Relaxed crystal structures

LiVSiO4 (Cmcm), relaxed in r2SCAN+U:
{"group": "Cmcm", "cell": {"a": 5.449, "b": 8.176, "c": 6.108}, "sites": [["Li", "4c", 0, 0.331, 0.25], ["V", "4a", 0, 0, 0], ["Si", "4c", 0, 0.6513, 0.25], ["O", "8f", 0, 0.2364, 0.5335], ["O", "8g", 0.2399, 0.5261, 0.25]]}

LiVSiO4 (Pnma), relaxed in r2SCAN+U:
{"group": "Pnma", "cell": {"a": 10.304, "b": 5.704, "c": 4.721}, "sites": [["Li", "4a", 0, 0, 0], ["V", "4c", 0.2728, 0.25, 0.9981], ["Si", "4c", 0.0922, 0.25, 0.4464], ["O", "4c", 0.0982, 0.25, 0.7843], ["O", "4c", 0.4496, 0.25, 0.1921], ["O", "8d", 0.1756, 0.0339, 0.2927]]}
